Relaxed structures: amorphous Si60H40 at 1.854 g/cm³

A learned potential made each cell by melting and quenching, and DFT then relaxed it at 0 K.

A cell of the glass, at a fixed density (56 H and 84 Si atoms), relaxed in r2SCAN+rVV10:
140
Lattice="12.9336 0 0 0 12.9336 0 0 0 12.9336" pbc="T T T"
H 11.052 6.199 0.069
Si 3.596 4.582 0.274
Si 1.749 11.665 0.31
H 9.362 8.982 0.453
Si 9.852 5.467 0.558
H 6.76 5.866 0.681
Si 2.974 2.359 0.783
H 0.853 6.927 0.927
Si 11.373 10.993 0.927
Si 10.851 2.056 1.106
Si 3.958 11.909 1.056
Si 1.553 8.203 1.205
Si 3.892 8.043 1.339
Si 0.434 2.488 1.396
H 6.353 12.608 1.37
H 11.146 7.973 1.549
Si 7.669 11.91 1.541
H 0.104 5.517 1.601
Si 10.186 9.104 1.745
Si 6.919 9.725 1.764
Si 7.253 2.863 2.043
Si 4.322 5.798 2.12
Si 0.354 11.557 2.128
Si 4.162 0.946 2.266
Si 4.667 10.039 2.318
Si 0.536 4.511 2.606
Si 9.463 2.758 2.854
Si 9.875 5.084 2.927
Si 0.474 0.735 3.116
Si 6.258 4.794 3.075
Si 0.69 9.436 3.076
Si 8.368 8.643 3.221
Si 6.197 1.302 3.455
Si 2.57 5.18 3.581
Si 8.013 6.282 3.758
Si 8.021 12.577 3.781
Si 2.612 1.086 3.951
Si 11.863 5.145 4.131
Si 11.464 9.304 4.086
H 12.352 6.506 4.513
Si 9.662 1.164 4.553
Si 4.091 10.469 4.58
Si 5.503 3.209 4.723
Si 3.147 3.211 4.767
Si 2.193 9.136 4.808
Si 8.013 10.363 4.802
Si 11.898 0.492 4.919
H 5.941 8.16 5.001
H 7.957 6.265 5.246
Si 2.5 6.873 5.248
H 11.676 4.353 5.378
Si 11.512 11.179 5.359
H 10.095 6.651 5.544
Si 3.397 12.53 5.527
Si 5.969 9.542 5.601
H 5.428 5.74 5.651
Si 10.68 7.973 5.877
H 5.991 3.421 6.108
H 4.582 0.23 6.189
H 1.343 6.674 6.166
H 7.67 2.676 6.445
H 1.121 4.681 6.442
Si 9.055 2.162 6.55
Si 4.39 6.342 6.532
H 9.97 3.329 6.595
Si 2.134 3.65 6.821
Si 9.03 9.44 6.752
H 7.314 12.022 6.766
H 11.776 7.732 6.853
Si 1.588 9.783 6.952
Si 12.767 0.567 7.124
H 7.721 5.259 7.112
Si 1.758 12.097 7.168
Si 10.674 10.891 7.449
H 0.425 9.087 7.56
H 2.847 9.312 7.616
Si 6.911 9.088 7.729
H 11.151 4.145 7.837
H 6.007 0.534 8.08
Si 3.672 4.78 8.098
Si 0.773 2.394 8.152
Si 7.154 12.53 8.172
H 5.583 2.314 8.28
H 0.703 6.645 8.268
H 9.96 6.623 8.311
Si 5.382 7.482 8.268
Si 9.112 0.873 8.489
Si 7.612 4.75 8.505
H 2.459 12.391 8.455
Si 11.192 12.749 8.73
H 8.747 3.83 8.775
H 4.358 8.428 8.772
Si 5.561 3.664 8.889
Si 12.138 3.93 8.93
H 3.035 5.545 9.216
H 10.865 8.65 9.231
H 1.506 1.798 9.303
H 7.786 5.897 9.419
Si 12.837 6.112 9.404
H 5.641 6.533 9.382
Si 10.761 7.178 9.437
H 1.483 10.203 9.393
Si 6.592 10.623 9.438
H 8.963 1.753 9.688
H 2.586 8.104 9.826
H 6.812 1.039 10.181
Si 2.462 9.514 10.275
H 1.482 12.052 10.253
H 5.436 3.503 10.358
H 3.491 2.257 10.484
H 9.445 9.71 10.521
H 0.668 6.298 10.664
H 10.009 6.906 10.693
Si 4.58 10.454 10.722
H 11.753 10.527 10.687
Si 11.366 2.855 10.843
Si 11.855 0.542 10.927
Si 8.176 10.201 11.125
H 1.461 3.475 11.257
H 4.637 7.349 11.251
Si 1.203 0.06 11.369
H 7.595 5.907 11.398
Si 6.791 0.714 11.635
Si 3.127 1.331 11.595
H 11.37 8.463 11.876
Si 4.714 12.535 11.894
H 4.528 4.624 12.047
Si 12.048 9.787 11.95
Si 0.252 3.51 12.141
H 6.582 3.835 12.097
Si 4.934 8.51 12.145
Si 1.374 9.589 12.314
Si 8.485 12.217 12.308
Si 9.725 3.345 12.439
H 0.026 4.945 12.465
Si 7.42 2.739 12.643
Si 7.219 8.683 12.631
H 2.361 5.299 12.774
Si 7.841 6.449 12.76
Si 10.601 0.017 12.856

A cell of the glass, at a fixed density (56 H and 84 Si atoms), relaxed in r2SCAN+rVV10:
140
Lattice="12.9336 0 0 0 12.9336 0 0 0 12.9336" pbc="T T T"
Si 12.14 9.045 0.123
Si 9.904 9.466 0.088
H 10.125 1.446 0.178
H 8.987 3.634 0.152
Si 9.97 4.732 0.338
Si 2.238 1.524 0.423
Si 4.374 2.627 0.381
H 7.03 5.99 0.383
Si 6.13 11.599 0.628
Si 11.45 11.086 0.93
Si 0.05 2.092 1.006
Si 6.596 7.28 0.992
Si 2.443 8.439 1.046
H 8.797 0.233 1.113
Si 12.154 4.224 1.058
Si 0.388 7.354 1.146
Si 7.345 0.545 1.192
H 9.434 5.702 1.327
Si 4.303 7.054 1.515
Si 2.946 12.547 1.567
H 6.459 4.485 1.694
H 7.973 10.702 1.969
Si 8.983 9.623 2.193
Si 5.512 3.477 2.256
H 10.67 7.696 2.269
Si 2.674 10.371 2.284
H 12.331 4.831 2.405
H 5.553 9.022 2.382
Si 5.072 10.443 2.422
H 1.701 4.46 2.502
Si 7.85 7.717 2.929
H 0.211 12.459 2.879
Si 12.851 0.983 3.026
Si 11.923 7.388 3.029
Si 6.838 1.74 3.066
H 8.809 6.585 3.065
Si 10.803 10.801 3.146
H 10.227 3.274 3.24
H 8.169 2.215 3.516
H 11.532 1.106 3.702
Si 3.425 0.316 3.816
Si 2.056 4.143 3.924
Si 4.521 6.759 3.915
H 10.379 12.031 3.87
Si 4.365 4.423 4.033
H 7.549 11.219 4.003
Si 12.354 9.382 4.197
Si 1.669 1.846 4.272
H 12.403 3.419 4.293
Si 1.71 9.862 4.35
Si 10.961 3.757 4.439
H 8.259 4.426 4.439
Si 6.09 11.216 4.36
Si 5.602 0.515 4.573
H 9.253 8.586 4.585
Si 11.022 6.044 4.733
Si 6.54 7.635 4.874
Si 2.736 7.776 5.067
Si 1.55 5.791 5.523
Si 2.543 11.772 5.546
H 9.465 10.392 5.618
H 8.353 2.323 5.68
H 10.5 3.047 5.657
Si 7.815 3.702 5.668
Si 9.754 7.747 5.706
Si 5.496 3.655 5.908
Si 6.347 9.672 6.075
H 10.947 0.292 6.218
Si 1.315 0.781 6.313
H 3.296 8.137 6.411
Si 11.802 8.707 6.368
H 8.236 12.198 6.425
Si 12.506 6.464 6.455
Si 8.415 10.731 6.613
Si 5.572 1.413 6.677
Si 7.83 6.982 6.77
Si 12.176 12.789 6.945
H 6.971 1.402 7.203
Si 2.445 4.731 7.365
Si 8.428 4.888 7.54
Si 4.712 4.972 7.596
Si 12.271 10.565 7.707
Si 3.347 11.084 7.665
H 11.849 3.403 7.791
H 9.908 4.896 7.763
H 12.154 5.827 7.758
Si 1.915 2.492 7.937
H 7.397 7.869 7.894
Si 4.939 9.318 7.962
H 8.961 10.424 7.963
H 9.109 1.298 8.06
H 7.323 12.055 8.212
Si 4.505 0.155 8.35
Si 4.51 7.047 8.71
Si 12.734 2.816 8.839
Si 1.372 10.51 8.893
H 11.304 10.544 8.853
Si 12.206 0.604 9.137
Si 2.252 6.329 9.11
Si 8.821 1.928 9.376
Si 7.514 3.815 9.377
Si 6.399 12.201 9.364
Si 3.592 1.949 9.539
Si 5.183 3.829 9.565
H 10.868 0.28 9.706
Si 1.221 8.32 9.81
H 10.069 2.5 9.935
Si 5.945 10.019 9.94
H 12.774 3.723 10.011
H 12.7 8.081 10.046
H 10.838 4.91 10.212
H 7.151 9.217 10.304
Si 0.885 12.305 10.399
H 8.067 4.48 10.596
Si 5.319 5.963 10.643
Si 7.607 0.576 10.813
H 10.251 7.126 10.94
H 2.072 3.702 11.035
H 6.729 6.239 11.033
H 10.999 11.445 11.02
Si 1.973 5.191 11.195
Si 2.716 0.626 11.259
H 11.419 2.484 11.376
Si 10.83 5.829 11.384
Si 4.328 9.886 11.625
H 8.477 12.573 11.592
Si 2.68 8.299 11.668
H 12.675 9.432 11.725
H 9.136 9.67 11.761
Si 11.98 12.166 11.883
Si 3.709 6.224 12.288
Si 11.424 1.402 12.393
Si 6.48 1.865 12.42
H 7.059 3.245 12.37
Si 0.042 5.737 12.399
H 4.123 3.826 12.458
Si 4.115 12.057 12.47
H 5.107 9.271 12.738
H 7.009 10.727 12.725
H 6.937 8.328 12.923

A cell of the glass, at a fixed density (56 H and 84 Si atoms), relaxed in r2SCAN+rVV10:
140
Lattice="12.9336 0 0 0 12.9336 0 0 0 12.9336" pbc="T T T"
Si 12.165 10.897 0.048
Si 1.415 3.791 0.101
H 11.016 7.696 0.08
H 7.038 4.498 0.173
Si 1.807 8.004 0.347
H 7.229 1.814 0.374
Si 10.009 4.905 0.47
H 2.443 0.988 0.572
H 8.954 8.993 0.635
Si 0.654 5.962 0.711
H 11.384 11.91 0.807
Si 6.147 11.508 0.904
Si 6.509 5.597 1.038
Si 11.379 6.63 1.06
Si 4.032 8.146 1.208
H 5.731 12.92 1.164
H 9.653 3.821 1.421
Si 2.463 2.139 1.516
H 12.187 2.601 1.474
Si 0.529 9.582 1.538
Si 2.166 11.275 1.505
H 9.81 0.398 1.591
Si 4.471 4.781 1.599
Si 6.872 2.046 1.797
Si 4.307 10.402 1.813
H 9.093 10.982 2.15
Si 4.637 2.583 2.265
H 7.616 3.239 2.284
H 11.249 7.202 2.431
Si 8.113 6.494 2.487
Si 7.672 10.753 2.535
H 7.312 0.907 2.642
Si 3.505 6.527 2.808
Si 10.538 0.34 2.884
Si 12.137 2.019 2.854
Si 1.252 5.836 2.929
H 11.141 11.94 3.12
H 1.296 4.413 3.404
Si 7.432 8.553 3.354
Si 1.392 1.53 3.486
H 11.069 4.938 3.475
H 5.385 12.889 3.501
Si 2.193 12.254 3.607
H 7.41 11.611 3.732
Si 12.808 9.266 3.799
Si 4.487 11.756 3.866
H 9.576 0.649 3.972
H 6.076 8.594 4.021
H 11.411 9.753 4.001
Si 11.082 3.622 4.175
H 9.668 3.205 4.385
H 7.361 4.025 4.447
Si 7.547 5.507 4.537
Si 0.078 7.074 4.531
H 8.383 8.607 4.523
Si 4.622 2.867 4.558
H 9.588 11.128 4.591
H 4.893 4.315 4.783
Si 3.916 7.201 4.966
Si 1.46 10.493 5.014
H 7.282 0.959 5.245
H 12.769 1.19 5.185
H 5.622 2.081 5.322
Si 2.468 2.53 5.308
Si 1.877 6.596 5.891
Si 8.941 11.299 5.916
Si 5.761 6.22 5.951
Si 3.34 9.293 5.963
H 11.014 12.825 6
Si 11.448 6.303 6.129
Si 4.968 11.007 6.065
Si 12.143 3.979 6.245
Si 9.21 5.576 6.21
Si 1.489 4.357 6.298
Si 8.147 0.528 6.375
Si 12.305 0.498 6.42
H 2.398 1.542 6.412
H 9.249 1.527 6.503
Si 7.075 10.09 6.576
H 2.274 12.666 6.696
H 9.323 4.19 6.772
Si 1.021 11.863 6.836
H 11.909 10.526 6.944
Si 6.558 7.921 7.289
H 4.05 0.923 7.357
H 4.61 3.498 7.351
Si 10.533 10.701 7.503
Si 5.104 4.86 7.717
Si 2.405 7.91 7.717
Si 4.746 12.606 7.779
Si 11.942 2.287 7.874
Si 8.54 6.935 7.934
Si 12.225 5.806 8.238
Si 6.872 0.529 8.364
H 10.613 2.185 8.522
Si 9.764 8.8 8.497
Si 1.446 4.75 8.601
H 6.246 4.68 8.664
H 6.637 1.938 8.803
Si 3.436 6.066 8.847
Si 7.702 10.132 8.853
Si 1.268 11.126 9.009
H 8.821 3.097 9.088
H 1.837 1.627 9.167
Si 0.932 8.815 9.318
Si 0.767 2.644 9.397
Si 6.029 8.656 9.459
Si 3.495 11.718 9.549
Si 10.382 11.803 9.636
H 0.319 11.923 9.845
H 11.256 0.064 9.869
Si 11.616 8.337 9.945
Si 8.062 12.157 9.898
H 3.926 2.573 9.951
Si 8.608 6.083 10.101
Si 10.981 6.1 10.217
Si 8.893 3.746 10.424
Si 4.247 9.742 10.531
H 3.486 12.755 10.625
H 5.993 3.447 10.79
Si 3.803 6.453 11.113
Si 2.395 8.349 11.087
Si 4.679 2.897 11.197
Si 7.344 7.818 11.183
Si 10.818 10.073 11.267
H 8.007 3.015 11.367
Si 10.994 4.107 11.44
H 1.923 10.827 11.537
Si 12.858 2.732 11.56
H 1.414 0.238 11.716
H 4.915 10.126 11.815
H 4.891 1.633 11.957
H 12.369 1.421 12.081
Si 7.747 11.566 12.147
Si 8.744 9.442 12.158
Si 3.486 4.531 12.369
Si 1.265 11.86 12.388
Si 5.579 7.164 12.561
H 8.82 5.485 12.733
H 8.723 12.432 12.89

A cell of the glass, at a fixed density (56 H and 84 Si atoms), relaxed in r2SCAN+rVV10:
140
Lattice="12.9336 0 0 0 12.9336 0 0 0 12.9336" pbc="T T T"
H 0.695 5.244 0.021
H 8.117 6.836 0.178
H 4.865 3.254 0.303
H 5.981 5.839 0.283
Si 10.735 9.11 0.288
Si 5.298 7.149 0.439
H 2.588 3.843 0.48
Si 10.866 4.991 0.455
H 7.126 4.021 0.777
Si 8.46 9.683 0.76
H 10.042 1.872 0.925
H 11.366 7.998 1.034
Si 11.162 11.258 1.034
H 11.761 5.939 1.149
H 1.379 9.875 1.108
Si 5.022 10.603 1.122
Si 3.098 6.836 1.187
H 10.427 3.955 1.429
H 12.535 11.558 1.515
Si 6.152 12.63 1.52
Si 6.451 8.78 1.61
H 9.404 7.512 1.865
Si 1.991 8.786 1.921
H 3.233 0.764 1.965
H 1.102 0.28 2.055
H 0.553 3.763 2.107
H 4.972 4.483 2.123
H 3.813 10.86 2.15
H 2.8 2.987 2.389
H 8.276 2.438 2.492
Si 9.368 10.995 2.543
H 12.403 6.99 2.561
Si 4.518 0.825 2.709
H 4.96 2.235 2.748
Si 1.691 3.693 3.074
Si 2.429 5.937 3.301
Si 9.096 7.308 3.296
Si 0.671 7.469 3.281
Si 7.613 12.3 3.291
Si 5.669 4.285 3.414
Si 3.652 9.611 3.351
Si 0.916 0.03 3.51
H 11.238 2.261 3.491
H 7.941 0.776 3.594
Si 7.76 3.331 3.56
H 12.454 12.497 3.694
Si 6.981 8.22 3.792
Si 9.178 5.122 3.984
H 11.786 9.58 4.003
H 12.279 5.364 4.12
H 10.264 7.838 4.06
H 4.735 3.606 4.367
Si 2.445 11.384 4.351
Si 10.583 10.325 4.471
Si 0.968 2.101 4.644
Si 6.052 6.219 4.58
H 0.28 7.991 4.606
H 9.59 0.234 4.836
Si 4.29 12.697 4.821
Si 11.611 2.487 4.936
H 11.112 11.647 4.901
Si 11.22 4.762 4.971
Si 3.804 6.385 5.144
Si 6.428 11.684 5.242
H 1.889 10.82 5.627
Si 7.752 2.439 5.748
H 0.692 5.909 5.727
H 1.862 2.11 5.825
Si 9.807 1.291 5.861
Si 8.026 5.834 5.864
Si 6.509 9.348 5.935
H 0.059 8.886 6.062
H 11.207 5.451 6.296
Si 4.447 8.303 6.375
Si 10.005 9.424 6.599
Si 6.664 0.63 6.751
Si 8.275 7.93 6.804
Si 4.392 0.772 6.935
Si 3.322 4.998 6.973
H 12.315 12.092 6.965
Si 1.058 5.538 7.117
Si 12.204 9 7.326
Si 7.743 4.133 7.407
H 0.657 1.286 7.529
H 0.267 4.316 7.456
Si 3.507 2.765 7.806
Si 3.341 9.756 7.772
Si 9.723 0.215 7.927
H 1.444 11.345 7.906
Si 4.654 6.597 8.027
Si 12.893 11.148 7.966
Si 9.055 10.968 8.147
H 11.536 2.541 8.178
Si 6.587 10.46 8.255
Si 4.532 11.707 8.301
Si 0.263 7.234 8.534
Si 1.506 1.878 8.59
Si 7.665 0.797 8.882
Si 6.531 5.572 8.856
Si 8.048 7.351 9.061
Si 11.205 1.462 9.165
Si 1.998 8.631 9.34
H 12.455 11.527 9.331
H 0.744 2.877 9.37
Si 8.158 3.018 9.444
H 1.914 0.778 9.509
H 12.452 0.822 9.635
H 1.522 4.891 9.802
Si 4.189 3.222 9.996
Si 3.595 7.1 9.979
Si 6.858 9.07 10.159
Si 12.059 6.149 10.318
Si 9.912 7.046 10.403
H 12.32 9.051 10.397
Si 9.841 10.97 10.402
Si 6.323 3.944 10.532
Si 2.785 5.034 10.594
Si 4.513 12.066 10.613
Si 10.044 2.674 10.754
H 3.754 2.119 10.901
Si 10.93 9.043 10.937
Si 6.767 12.654 10.856
H 3.544 0.178 11.044
Si 5.036 8.253 11.335
Si 11.771 4.087 11.425
Si 1.698 9.776 11.366
H 0.858 11.007 11.393
H 12.608 6.894 11.504
H 0.01 3.186 11.632
Si 7.878 10.653 11.569
H 12.107 0.114 11.686
H 8.294 4.876 11.762
Si 3.949 10.22 11.956
Si 10.767 12.464 11.999
H 1.059 8.713 12.182
Si 9.069 6.019 12.319
Si 9.446 1.332 12.602
Si 7.115 1.044 12.738
Si 6.276 3.25 12.762
Si 2.169 5.137 12.818

A cell of the glass, at a fixed density (56 H and 84 Si atoms), relaxed in r2SCAN+rVV10:
140
Lattice="12.9336 0 0 0 12.9336 0 0 0 12.9336" pbc="T T T"
Si 0.424 7.376 0.047
Si 5.024 9.682 0.291
H 10.215 11.235 0.253
H 2.157 4.85 0.416
Si 2.532 1.547 0.603
H 5.606 2.653 0.568
Si 0.72 5.164 0.684
Si 5.896 11.721 0.828
Si 9.293 2.089 0.944
H 7.827 1.799 1.042
H 0.091 8.361 1.107
H 1.847 2.726 1.197
Si 1.908 10.815 1.168
Si 11.247 11.555 1.276
H 9.047 7.736 1.407
H 11.217 6.8 1.455
Si 6.409 7.154 1.523
H 4.599 8.991 1.549
H 9.004 5.202 1.626
H 4.986 6.736 1.615
Si 7.851 10.704 1.564
H 7.257 5.964 1.779
Si 9.734 4.02 2.14
H 11.188 4.326 2.096
H 0.437 4.83 2.102
Si 10.289 7.674 2.227
H 1.536 9.813 2.205
Si 2.683 12.777 2.239
Si 10.305 0.457 2.292
H 5.449 4.491 2.351
H 12.318 2.359 2.841
Si 11.131 9.772 2.847
Si 6.871 9.009 2.889
Si 4.901 12.226 2.903
H 4.174 2.566 3.029
H 3.213 5.992 3.086
Si 8.636 12.141 3.223
H 12.458 9.416 3.438
H 0.201 11.469 3.376
H 0.986 2.927 3.531
Si 5.151 3.595 3.493
H 9.958 6.953 3.49
H 0.958 6.783 3.584
Si 11.924 1.256 3.769
H 3.814 9.278 3.772
Si 0.909 12.701 3.837
H 7.914 8.57 3.859
Si 2.072 5.899 4.031
Si 5.051 10.091 3.968
Si 6.724 0.262 4.105
Si 9.132 3.576 4.346
Si 6.997 2.56 4.499
Si 9.662 10.528 4.505
H 4.467 4.386 4.554
H 4.981 6.946 4.63
Si 1.268 3.837 4.659
H 6.966 5.619 4.9
H 8.994 4.9 5.021
H 2.005 8.621 5.076
Si 10.908 2.513 5.514
H 11.667 5.599 5.49
Si 6.047 6.56 5.594
H 3.59 1.901 5.661
H 8.363 8.867 5.828
Si 1.794 11.762 5.812
H 6.638 2.716 5.943
Si 12.321 4.353 6.009
Si 2.469 2.694 6.264
Si 2.347 6.288 6.286
H 10.394 8.23 6.344
Si 1.911 9.477 6.291
Si 5.638 10.24 6.256
Si 10.791 11.462 6.266
Si 6.776 12.324 6.266
H 3.304 7.387 6.55
Si 7.077 8.44 6.484
H 0.984 6.779 6.615
H 8.025 4.293 7.044
Si 12.865 12.328 7.132
Si 10.871 9.329 7.237
Si 8.939 12.541 7.196
Si 9.931 1.716 7.493
Si 5.143 5.661 7.547
Si 3.151 12.805 7.471
H 5.545 1.979 7.646
Si 3.141 4.493 7.558
Si 1.287 1.247 7.701
Si 3.853 9.585 7.709
Si 5.424 0.498 7.795
Si 0.15 8.961 7.812
Si 8.727 3.618 8.164
Si 12.497 4.903 8.349
H 6.208 5.004 8.349
H 8.102 6.467 8.498
H 10.093 6.499 8.527
Si 7.718 7.894 8.647
Si 4.31 7.535 8.8
Si 10.295 5.115 9.043
Si 0.423 10.926 9.005
Si 2.777 11.181 9.041
Si 9.411 9.382 9.117
H 7.716 3.297 9.213
Si 0.236 7.053 9.159
Si 8.578 11.611 9.291
Si 11.113 1.476 9.541
H 5.107 2.599 9.528
Si 6.639 12.914 9.817
Si 0.509 1.558 9.854
Si 2.703 4.554 9.868
H 7.422 1.255 9.964
Si 2.434 6.845 9.957
Si 0.569 3.796 10.151
H 10.589 2.638 10.337
Si 6.1 7.637 10.291
H 6.342 5.962 10.357
Si 10.274 12.546 10.61
Si 4.524 3.355 10.663
Si 11.986 10.964 10.937
Si 3.24 11.995 11.122
Si 11.868 7.291 11.182
Si 10.507 9.157 11.167
Si 10.58 5.362 11.349
Si 6.026 4.875 11.476
H 8.085 10.791 11.543
Si 1.412 0.461 11.775
Si 5.336 12.87 11.794
H 9.687 0.013 11.918
H 7.404 4.501 11.881
Si 2.476 7.801 12.043
Si 12.29 4.001 12.143
H 9.364 5.593 12.183
Si 3.016 10.019 12.269
H 9.618 2.218 12.433
Si 6.712 8.284 12.425
Si 8.568 9.714 12.471
Si 4.611 2.02 12.579
H 11.993 2.604 12.591
H 5.328 5.601 12.558
H 3.552 7.131 12.837
Si 0.155 11.723 12.847
